Relaxed structures from a DFT study of an N vacancy near the interface of SiO2 on Si3N4

They can include metastable forms and reference structures, such as a clean host or a free molecule. Learned potentials proposed many of the starting structures, and made any amorphous part.

A periodic cell (H11N80O75Si97, charge +3), relaxed in r2SCAN:
263
Lattice="11.3 0 0 0 11.3 0 0.0291 0.0511 25.4063" pbc="T T T"
O 8.478 8.752 0.023
O 6.336 10.043 0.114
Si 6.927 8.534 0.226
N 1.868 6.349 0.327
Si 3.244 9.647 0.266
O 10.603 10.46 0.267
O 9 5.825 0.386
N 10.777 7.751 0.404
Si 9.678 2.148 0.596
O 5.021 5.867 0.819
N 4.224 8.286 0.783
O 11.121 2.847 0.892
N 1.734 9.14 0.873
Si 1.186 1.908 0.982
Si 6.144 4.727 1.064
N 3.807 11.056 1.074
N 8.359 2.989 1.239
Si 5.543 10.825 1.239
Si 3.517 3.719 1.307
Si 10.058 6.523 1.379
N 6.307 0.944 1.571
O 2.58 2.428 1.629
N 9.304 0.741 1.743
N 5.131 3.426 1.718
N 6.662 7.888 1.835
Si 10.668 11.001 1.814
Si 1.6 5.975 1.929
Si 7.829 1.482 2.007
N 11.251 5.418 1.986
N 0.7 0.775 2.153
Si 5.053 8.328 2.34
N 2.776 4.818 2.388
N 7.141 5.186 2.431
Si 1.363 9.067 2.557
Si 5.578 2.061 2.675
Si 8.074 3.784 2.729
N 11.037 9.651 2.824
N 5.223 9.971 2.771
Si 7.445 6.828 2.92
N 9.195 7.012 2.912
H 10.313 8.944 2.908
Si 3.782 10.949 2.864
N 1.587 7.4 3.048
N 7.141 2.433 3.367
Si 11.01 4.535 3.423
H 3.858 6.629 3.403
N 2.416 10.091 3.497
N 4.344 1.199 3.587
Si 0.659 1.603 3.729
N 0.862 3.318 3.718
N 9.491 3.824 3.716
N 4.442 7.41 3.687
H 9.642 1.673 3.936
Si 2.474 3.937 3.868
N 10.418 1.199 4.364
Si 9.728 6.708 4.549
N 11.208 5.931 4.64
Si 1.438 6.713 4.616
N 6.9 7.227 4.595
N 1.924 1.091 4.806
N 2.404 5.322 4.809
Si 3.422 1.965 4.885
Si 1.881 10.674 5.039
H 7.423 2.38 5.172
Si 5.301 7.202 5.155
N 8.573 5.52 5.266
Si 9.056 3.907 5.407
Si 10.259 0.283 5.731
N 0.321 10.376 5.65
N 8.045 2.665 5.943
N 9.314 7.782 5.867
Si 7.853 6.829 5.987
N 4.786 5.713 6.076
N 2.199 7.416 6.146
Si 3.109 5.698 6.231
N 3.02 10.147 6.246
H 10.938 4.875 6.295
N 8.908 10.682 6.275
H 5.436 10.86 6.286
N 5.149 8.313 6.541
N 4.042 1.725 6.559
N 10.229 4.214 6.611
Si 3.47 8.59 6.822
Si 9.316 9.104 6.911
Si 4.177 11.288 6.894
N 10.74 0.898 7.23
Si 0.382 10.689 7.341
N 7.011 6.555 7.428
Si 7.425 2.506 7.533
Si 5.772 5.294 7.471
N 6.034 3.581 7.614
N 2.16 5.317 7.577
N 7.741 9.17 7.784
Si 7.98 10.921 7.755
N 6.775 0.884 7.88
Si 1.791 6.934 7.944
Si 6.376 8.156 7.898
Si 4.589 2.642 8.036
N 10.778 9.355 7.96
N 1.616 0.286 8.13
N 0.51 3.22 8.301
Si 10.183 3.864 8.274
Si 0.474 1.532 8.39
N 3.189 7.815 8.369
N 8.876 2.775 8.504
N 4.177 10.942 8.618
Si 1.883 4.123 8.736
N 3.212 3.173 8.895
N 4.882 5.597 8.874
N 0.541 7.094 9.06
Si 5.628 0.432 9.197
N 8.847 11.253 9.204
Si 0.194 8.756 9.385
Si 2.574 11.057 9.434
Si 4.312 7.076 9.5
N 5.635 8.194 9.486
Si 9.352 1.554 9.63
N 5.061 1.933 9.644
H 5.196 5.006 9.639
N 10.154 4.976 9.562
N 1.669 9.65 9.896
N 11.054 1.329 9.959
H 9.253 5.085 10.012
N 1.606 4.863 10.254
Si 0.174 5.82 10.274
N 6.421 10.723 10.283
Si 3.56 2.371 10.427
N 2.392 1.076 10.655
Si 8.001 11.257 10.708
Si 5.849 9.213 10.871
N 8.392 1.659 11.012
H 8.776 7.187 11.041
N 10.875 8.823 10.964
N 3.811 6.549 11.053
Si 0.627 0.94 11.402
Si 2.876 5.072 11.409
Si 1.177 9.303 11.519
N 3.649 3.54 11.721
Si 9.931 7.665 11.816
N 11.107 6.355 11.877
O 7.035 8.816 11.931
N 4.44 9.239 11.918
N 8.676 10.829 12.244
Si 3.739 7.701 12.346
N 0.973 10.776 12.301
N 2.011 8.074 12.415
Si 9.056 1.242 12.527
N 10.761 1.674 12.598
O 2.186 5.484 12.824
O 5.585 4.808 12.916
Si 1.11 6.689 12.977
Si 7.424 9.993 13.034
N 6.074 11.12 13.047
Si 4.524 3.599 13.279
Si 4.593 10.31 13.338
N 9.578 8.266 13.366
O 5.403 2.298 13.581
H 10.184 9.042 13.617
O 3.256 11.202 13.569
O 8.025 1.689 13.714
N 4.645 7.113 13.759
Si 6.008 6.013 13.916
O 7.441 6.826 13.882
Si 1.69 10.826 13.856
Si 6.487 1.202 13.992
Si 0.095 1.962 14.156
O 1.221 3.107 14.164
O 0.783 6.959 14.539
O 3.599 3.803 14.626
Si 8.389 7.992 14.567
O 0.848 0.612 14.651
O 1.513 9.478 14.688
N 7.535 9.493 14.679
N 4.842 9.581 14.909
O 10.245 2.279 15.215
O 6.202 5.197 15.306
Si 4.5 7.946 15.276
Si 2.248 3.313 15.429
O 6.349 0.578 15.496
Si 1.501 8.079 15.492
Si 6.268 10.241 15.682
O 3.025 7.667 15.836
O 9.106 7.804 15.987
O 2.436 1.88 16.218
O 5.623 7.416 16.336
O 1.502 4.364 16.457
Si 6.331 5.98 16.72
Si 10.227 2.026 16.817
O 10.501 5.807 16.809
O 0.785 8.281 16.903
O 0.089 1.003 17.249
O 8.748 1.529 17.157
Si 9.306 6.798 17.244
O 7.825 6.115 17.327
O 6.146 9.964 17.269
Si 1.692 0.922 17.367
Si 0.193 4.678 17.415
O 1.964 10.597 17.477
O 10.546 3.39 17.588
O 5.476 5.12 17.736
Si 1.209 9.288 18.122
O 4.711 2.765 18.31
Si 7.981 1.768 18.555
O 7.298 3.239 18.585
O 6.832 0.691 18.734
O 2.274 1.602 18.717
Si 5.815 3.885 18.713
O 9.683 7.511 18.657
Si 5.826 10.763 18.66
O 4.366 0.142 18.765
O 11.085 9.743 18.751
O 0.594 5.129 18.899
Si 3.846 1.644 19.099
O 2.088 8.406 19.191
Si 9.983 8.847 19.538
O 9.066 1.454 19.707
O 8.561 9.564 19.785
O 6.027 9.815 19.964
O 5.724 4.578 20.164
O 3.85 6.548 20.182
Si 0.749 4.966 20.498
Si 2.518 7.454 20.455
O 3.974 2.129 20.631
O 1.842 3.79 20.711
O 1.338 6.426 20.944
Si 7.374 9.819 20.871
O 10.629 8.707 21.033
Si 4.838 5.585 21.058
Si 8.969 0.955 21.243
O 10.67 4.529 21.299
Si 3.152 3.227 21.474
O 7.664 11.298 21.517
O 10.234 11.323 21.639
O 2.914 8.437 21.699
O 8.958 2.38 22.027
O 3.979 4.538 21.967
O 5.813 6.49 21.962
O 7.298 8.673 22.027
Si 10.838 9.908 22.122
Si 10.06 3.504 22.435
O 1.109 10.214 22.405
O 2.695 2.392 22.762
Si 6.849 7.339 22.841
Si 2.203 9.156 22.937
O 11.293 2.602 22.958
O 8.125 6.418 23.273
O 10.119 9.339 23.462
Si 1.425 2.831 23.614
O 9.379 4.255 23.721
O 1.482 4.511 23.745
O 1.332 8.057 23.777
O 3.728 6.453 23.981
O 3.244 9.771 24.043
Si 8.358 5.289 24.421
N 6.167 7.686 24.396
Si 2.599 5.388 24.53
H 9.58 1.705 24.638
O 1.532 1.756 24.84
O 6.941 4.695 25.016
Si 10.011 9.15 25.043
Si 4.746 7.071 25.104
O 3.427 4.149 25.173
Si 1.133 7.862 25.354

A periodic cell (H11N80O75Si97, charge -2, net moment 1 μB), relaxed in r2SCAN:
263
Lattice="11.3 0 0 0 11.3 0 0.0291 0.0511 25.4063" pbc="T T T"
O 6.344 10.03 0.106
Si 6.915 8.513 0.239
Si 3.245 9.614 0.304
O 10.578 10.446 0.261
O 9.01 5.835 0.385
N 1.853 6.346 0.367
N 10.763 7.733 0.403
Si 9.674 2.138 0.631
O 11.13 2.838 0.848
O 5.022 5.84 0.799
N 4.24 8.269 0.796
N 1.726 9.123 0.899
Si 1.186 1.893 0.989
N 3.811 11.037 1.048
Si 6.158 4.727 1.098
Si 5.547 10.812 1.242
N 8.375 2.999 1.272
Si 3.506 3.725 1.338
Si 10.052 6.521 1.427
N 6.325 0.942 1.527
O 2.581 2.42 1.603
N 9.297 0.726 1.73
N 5.131 3.424 1.704
N 6.682 7.859 1.82
Si 10.665 10.981 1.829
Si 7.833 1.483 2.029
N 11.242 5.405 1.999
Si 1.585 5.986 1.993
N 0.687 0.764 2.136
N 2.76 4.817 2.404
N 7.151 5.191 2.447
Si 5.083 8.319 2.361
Si 5.578 2.042 2.643
Si 1.375 9.025 2.612
Si 8.08 3.788 2.787
N 11.04 9.628 2.814
N 5.252 9.965 2.764
Si 3.787 10.909 2.846
N 9.219 7.033 2.915
Si 7.461 6.847 2.982
H 10.309 8.951 3.002
N 1.612 7.362 3.117
N 7.121 2.422 3.362
H 3.795 6.683 3.429
N 4.336 1.175 3.49
Si 11.007 4.542 3.473
N 2.425 10.076 3.5
Si 0.638 1.595 3.738
N 0.86 3.31 3.694
N 4.452 7.41 3.677
N 9.494 3.814 3.753
Si 2.466 3.949 3.901
H 9.692 1.868 4.107
N 10.397 1.188 4.352
N 11.253 5.911 4.646
Si 9.763 6.701 4.585
N 6.883 7.37 4.575
N 1.924 1.078 4.741
Si 3.413 1.928 4.778
Si 1.524 6.68 4.776
N 2.503 5.274 4.926
Si 1.899 10.674 5.075
N 8.523 5.575 5.16
Si 5.295 7.22 5.171
H 7.407 2.442 5.251
Si 9.044 4.006 5.48
N 0.324 10.426 5.65
Si 10.263 0.337 5.783
N 9.34 7.821 5.845
Si 7.858 6.886 5.936
N 8.067 2.714 5.982
N 4.924 5.719 6.008
N 1.971 7.631 6.156
N 3.098 10.187 6.22
Si 3.414 4.938 6.34
H 10.973 4.856 6.34
N 8.905 10.726 6.29
H 5.547 10.833 6.266
N 4.1 1.67 6.352
N 5.118 8.329 6.534
N 10.245 4.214 6.625
Si 3.412 8.571 6.782
Si 9.318 9.143 6.911
Si 4.301 11.293 6.877
N 10.758 0.923 7.276
Si 4.331 3.052 7.409
Si 5.872 5.333 7.436
N 7.068 6.619 7.41
Si 0.375 10.707 7.356
Si 7.435 2.527 7.594
N 6.049 3.6 7.575
N 2.234 5.291 7.57
Si 1.825 6.898 7.807
N 7.729 9.205 7.763
Si 7.969 10.964 7.799
N 6.776 0.94 7.932
Si 6.362 8.196 7.87
N 10.789 9.354 7.946
N 1.634 0.266 8.111
N 0.629 3.187 8.288
Si 10.284 3.8 8.252
N 3.186 7.801 8.327
Si 0.522 1.526 8.461
N 8.923 2.767 8.533
N 4.239 11.094 8.6
Si 1.992 4.061 8.741
N 4.945 5.619 8.829
N 3.373 3.087 8.862
N 0.593 7.073 8.997
N 8.897 11.235 9.211
Si 5.639 0.592 9.33
Si 0.264 8.733 9.335
Si 4.298 7.069 9.446
Si 2.632 11.088 9.406
H 5.118 4.913 9.534
N 10.225 4.939 9.533
N 5.613 8.197 9.459
Si 9.409 1.537 9.667
N 1.72 9.649 9.874
N 11.09 1.358 10.021
H 9.345 4.96 10.028
N 1.659 4.849 10.237
Si 0.234 5.812 10.198
N 6.476 10.662 10.221
N 5.296 1.855 10.288
Si 3.73 2.306 10.444
N 2.5 1.049 10.583
Si 8.015 11.236 10.68
Si 5.837 9.222 10.826
N 10.895 8.833 10.905
N 8.371 1.63 11.003
N 3.808 6.554 11.023
H 8.793 7.196 10.962
Si 2.873 5.068 11.406
Si 0.785 1.181 11.472
Si 1.164 9.39 11.48
N 3.608 3.554 11.746
Si 9.957 7.669 11.727
N 11.124 6.358 11.814
N 4.416 9.25 11.897
O 6.964 8.785 11.953
Si 3.712 7.713 12.295
N 0.931 10.838 12.289
N 8.616 10.816 12.262
N 1.997 8.128 12.419
Si 8.956 1.245 12.545
N 10.564 1.709 12.697
O 2.187 5.538 12.819
O 5.597 4.76 12.946
Si 1.095 6.73 12.92
Si 7.352 10 13.004
N 6.005 11.113 13.064
Si 4.463 3.593 13.26
N 9.579 8.254 13.295
Si 4.527 10.306 13.316
H 10.065 9.135 13.445
O 3.212 11.204 13.607
O 7.898 1.707 13.725
O 5.267 2.284 13.716
N 4.632 7.099 13.734
Si 1.622 10.882 13.818
Si 5.985 6.008 13.888
O 7.441 6.789 13.876
Si 6.388 1.193 13.996
Si 11.313 2.002 14.136
O 1.106 3.197 14.231
O 0.73 6.981 14.499
Si 8.385 7.998 14.485
O 3.537 3.863 14.637
O 0.83 0.684 14.672
O 1.417 9.547 14.713
N 7.517 9.476 14.655
N 4.787 9.577 14.908
Si 4.454 7.95 15.222
O 10.235 2.337 15.302
O 6.176 5.223 15.315
Si 2.194 3.359 15.414
Si 1.453 8.112 15.421
O 6.305 0.551 15.517
Si 6.23 10.209 15.626
O 2.968 7.677 15.778
O 9.1 7.781 15.928
O 2.414 1.93 16.239
O 5.522 7.422 16.365
O 1.482 4.386 16.523
Si 6.276 6.016 16.706
O 10.422 5.758 16.83
Si 10.239 2.029 16.86
O 0.775 8.266 16.884
O 8.761 1.511 17.207
Si 9.259 6.812 17.2
Si 1.688 0.923 17.333
O 0.082 0.985 17.305
O 7.762 6.176 17.349
O 6.161 9.947 17.252
Si 0.158 4.676 17.44
O 1.969 10.593 17.472
O 10.561 3.362 17.704
O 5.467 5.115 17.743
Si 1.209 9.275 18.081
O 4.721 2.749 18.318
Si 7.978 1.755 18.578
O 7.298 3.23 18.613
O 9.658 7.533 18.618
Si 5.839 10.739 18.625
O 2.28 1.568 18.712
Si 5.814 3.884 18.705
O 11.096 9.739 18.744
O 4.38 0.125 18.77
O 6.83 0.68 18.766
O 0.545 5.189 18.92
Si 3.846 1.623 19.087
O 2.073 8.398 19.189
Si 9.984 8.848 19.514
O 9.051 1.449 19.747
O 8.571 9.581 19.784
O 6.037 9.799 19.948
O 5.719 4.574 20.162
O 3.837 6.546 20.174
Si 0.728 4.974 20.502
Si 2.505 7.454 20.456
O 3.953 2.123 20.623
O 1.826 3.793 20.681
Si 7.374 9.8 20.868
O 1.335 6.422 20.966
O 10.62 8.691 21.015
Si 4.829 5.585 21.05
Si 8.969 0.934 21.274
O 10.657 4.521 21.31
Si 3.128 3.226 21.458
O 7.662 11.274 21.538
O 10.236 11.298 21.649
O 2.906 8.42 21.707
O 3.964 4.533 21.941
O 5.805 6.487 21.948
O 7.3 8.641 22.005
O 8.964 2.358 22.061
Si 10.839 9.875 22.129
O 1.113 10.176 22.394
Si 10.06 3.497 22.463
O 2.677 2.401 22.748
Si 6.839 7.322 22.86
O 11.307 2.607 22.954
Si 2.197 9.119 22.97
O 8.113 6.387 23.259
O 10.13 9.309 23.46
Si 1.431 2.842 23.643
O 9.377 4.26 23.723
O 1.482 4.521 23.746
O 1.319 8.03 23.799
O 3.709 6.447 23.996
O 3.236 9.736 24.058
N 6.149 7.679 24.383
Si 8.357 5.29 24.451
Si 2.579 5.399 24.581
H 9.55 1.727 24.66
O 1.541 1.745 24.832
O 6.946 4.684 25.026
Si 4.738 7.069 25.125
Si 10.006 9.126 25.057
O 3.397 4.142 25.19
O 8.486 8.772 25.345
Si 1.125 7.86 25.397

A periodic cell (H11N80O75Si97, net moment 1 μB), relaxed in r2SCAN:
263
Lattice="11.3 0 0 0 11.3 0 0.0291 0.0511 25.4063" pbc="T T T"
O 6.331 10.031 0.111
Si 6.905 8.516 0.237
Si 3.232 9.615 0.303
O 10.575 10.447 0.26
O 8.998 5.827 0.389
N 1.843 6.347 0.366
N 10.751 7.738 0.406
Si 9.659 2.138 0.622
O 5.009 5.843 0.803
N 4.227 8.268 0.797
O 11.112 2.839 0.857
N 1.714 9.121 0.904
Si 1.173 1.899 0.984
Si 6.145 4.728 1.09
N 3.794 11.037 1.057
Si 5.532 10.809 1.244
N 8.356 2.993 1.27
Si 3.495 3.73 1.338
Si 10.039 6.523 1.418
N 6.308 0.938 1.538
O 2.56 2.432 1.62
N 9.286 0.725 1.731
N 5.117 3.425 1.711
N 6.668 7.862 1.824
Si 10.653 10.98 1.821
Si 7.819 1.476 2.026
N 11.231 5.412 2
Si 1.575 5.989 1.988
N 0.675 0.766 2.136
N 2.754 4.827 2.415
N 7.134 5.191 2.45
Si 5.067 8.317 2.354
Si 5.564 2.042 2.643
Si 1.356 9.023 2.606
Si 8.061 3.785 2.775
N 11.026 9.633 2.825
N 5.234 9.96 2.774
Si 3.772 10.903 2.843
N 9.203 7.026 2.923
Si 7.445 6.845 2.969
H 10.293 8.947 2.977
N 1.597 7.363 3.125
N 7.11 2.42 3.368
H 3.793 6.664 3.416
N 4.319 1.172 3.5
Si 10.99 4.544 3.46
N 2.408 10.07 3.51
Si 0.617 1.6 3.72
N 0.84 3.314 3.7
N 9.477 3.818 3.749
N 4.432 7.404 3.676
Si 2.443 3.952 3.893
H 9.659 1.849 4.064
N 10.376 1.197 4.345
Si 9.747 6.701 4.582
N 6.869 7.353 4.583
N 11.235 5.909 4.655
N 1.89 1.078 4.751
Si 3.38 1.926 4.756
Si 1.501 6.678 4.768
N 2.474 5.265 4.943
Si 1.865 10.672 5.058
H 7.395 2.45 5.213
N 8.526 5.57 5.199
Si 5.278 7.217 5.158
Si 9.042 3.996 5.463
N 0.292 10.425 5.66
Si 10.238 0.337 5.757
Si 7.841 6.88 5.939
N 9.318 7.827 5.853
N 8.036 2.719 5.968
N 4.901 5.723 6.028
N 1.954 7.616 6.171
N 3.042 10.187 6.246
H 10.996 4.798 6.295
Si 3.39 4.948 6.339
N 8.875 10.738 6.288
N 4.047 1.676 6.36
H 5.487 10.822 6.378
N 5.091 8.329 6.533
N 10.268 4.163 6.602
Si 3.385 8.564 6.776
Si 9.287 9.146 6.904
Si 4.21 11.31 6.888
N 10.721 0.929 7.263
Si 4.305 3.062 7.385
Si 5.847 5.353 7.449
N 7.05 6.63 7.424
Si 0.344 10.709 7.353
Si 7.409 2.558 7.561
N 6.016 3.607 7.606
N 2.239 5.286 7.604
Si 1.816 6.898 7.817
N 7.694 9.226 7.768
Si 7.935 10.971 7.769
N 6.734 0.968 7.941
Si 6.334 8.204 7.857
N 10.753 9.37 7.968
N 1.596 0.283 8.132
Si 10.274 3.828 8.239
N 0.621 3.195 8.337
N 3.167 7.817 8.343
Si 0.481 1.54 8.415
N 8.891 2.803 8.516
N 4.158 11.173 8.645
Si 1.995 4.067 8.769
N 3.38 3.052 8.903
N 4.93 5.639 8.852
N 0.593 7.076 9.021
N 8.828 11.265 9.2
Si 5.616 0.564 9.265
Si 0.231 8.728 9.339
Si 2.555 11.112 9.441
N 10.233 4.935 9.547
Si 4.286 7.098 9.455
N 5.595 8.244 9.462
Si 9.35 1.563 9.617
H 5.179 4.989 9.588
N 1.693 9.67 9.896
N 11.031 1.317 9.979
H 9.319 5.082 9.952
Si 0.24 5.811 10.222
N 5.218 1.88 10.277
N 1.669 4.839 10.273
N 6.41 10.753 10.281
Si 3.582 2.357 10.52
N 2.349 1.108 10.689
Si 7.999 11.273 10.691
Si 5.831 9.242 10.842
N 10.89 8.813 10.922
N 8.391 1.671 11.012
N 3.819 6.571 11.043
H 8.793 7.164 11.005
Si 0.605 0.954 11.392
Si 2.888 5.101 11.434
Si 1.166 9.324 11.494
N 3.604 3.564 11.792
N 11.139 6.348 11.843
Si 9.958 7.648 11.761
O 7.014 8.836 11.916
N 4.437 9.265 11.921
N 8.668 10.84 12.24
Si 3.737 7.724 12.326
N 0.922 10.779 12.31
N 2.012 8.112 12.427
Si 9.043 1.253 12.516
N 10.744 1.689 12.617
O 5.595 4.809 12.928
O 2.207 5.534 12.853
Si 1.108 6.719 12.956
Si 7.409 10.014 13.011
N 6.061 11.14 13.06
Si 4.517 3.616 13.295
N 9.593 8.259 13.315
Si 4.582 10.323 13.339
H 10.142 9.092 13.505
O 3.237 11.212 13.561
O 8.021 1.702 13.722
O 5.389 2.32 13.651
N 4.648 7.128 13.749
Si 1.671 10.835 13.834
Si 6.005 6.038 13.898
O 7.452 6.825 13.868
Si 6.485 1.213 13.999
Si 0.091 1.974 14.151
O 1.208 3.134 14.185
O 0.763 6.979 14.528
Si 8.403 8.009 14.515
O 0.863 0.639 14.657
O 3.599 3.833 14.664
O 1.49 9.512 14.716
N 7.551 9.502 14.656
N 4.824 9.608 14.92
O 10.255 2.296 15.237
O 6.201 5.228 15.302
Si 4.493 7.974 15.251
Si 2.244 3.334 15.433
O 6.37 0.582 15.509
Si 1.495 8.092 15.469
Si 6.272 10.238 15.65
O 3.016 7.676 15.816
O 9.113 7.801 15.949
O 2.436 1.901 16.234
O 5.591 7.436 16.348
O 1.495 4.373 16.482
Si 6.315 6.01 16.707
Si 10.238 2.028 16.826
O 10.474 5.793 16.81
O 0.793 8.272 16.903
O 8.76 1.527 17.171
Si 9.292 6.815 17.215
O 0.094 1 17.266
O 7.806 6.15 17.332
O 6.179 9.969 17.256
Si 1.699 0.922 17.36
Si 0.18 4.684 17.422
O 1.969 10.596 17.484
O 10.552 3.383 17.618
O 5.481 5.122 17.727
Si 1.214 9.282 18.114
O 4.72 2.767 18.314
Si 7.989 1.769 18.562
O 7.306 3.242 18.589
O 9.68 7.526 18.631
Si 5.845 10.758 18.639
O 6.836 0.698 18.746
O 2.284 1.589 18.72
Si 5.822 3.893 18.705
O 11.091 9.744 18.746
O 4.383 0.142 18.755
O 0.57 5.15 18.906
Si 3.855 1.64 19.097
O 2.083 8.407 19.201
Si 9.986 8.849 19.529
O 9.07 1.452 19.717
O 8.564 9.567 19.779
O 6.036 9.814 19.95
O 5.729 4.588 20.155
O 3.841 6.546 20.176
Si 0.739 4.965 20.502
Si 2.51 7.452 20.467
O 3.97 2.127 20.63
O 1.842 3.793 20.687
O 1.331 6.422 20.949
Si 7.376 9.807 20.872
O 10.626 8.697 21.022
Si 4.837 5.59 21.054
Si 8.978 0.945 21.253
O 10.663 4.521 21.298
Si 3.143 3.228 21.47
O 7.669 11.289 21.516
O 10.24 11.305 21.633
O 2.904 8.418 21.717
O 3.981 4.534 21.948
O 5.81 6.496 21.948
O 8.965 2.37 22.033
O 7.296 8.657 22.015
Si 10.839 9.887 22.131
O 1.111 10.185 22.399
Si 10.059 3.503 22.454
O 2.682 2.401 22.754
Si 6.839 7.332 22.861
O 11.301 2.608 22.952
Si 2.191 9.125 22.971
O 8.113 6.399 23.266
O 10.117 9.322 23.458
Si 1.426 2.844 23.636
O 9.369 4.261 23.716
O 1.476 4.524 23.739
O 1.307 8.036 23.8
O 3.7 6.449 23.995
O 3.227 9.739 24.064
Si 8.35 5.29 24.444
N 6.143 7.68 24.386
Si 2.57 5.401 24.575
H 9.537 1.724 24.653
O 1.534 1.754 24.834
O 6.938 4.686 25.026
Si 4.73 7.07 25.12
Si 9.994 9.131 25.051
O 3.384 4.146 25.195
Si 1.112 7.861 25.392
O 8.478 8.778 25.36
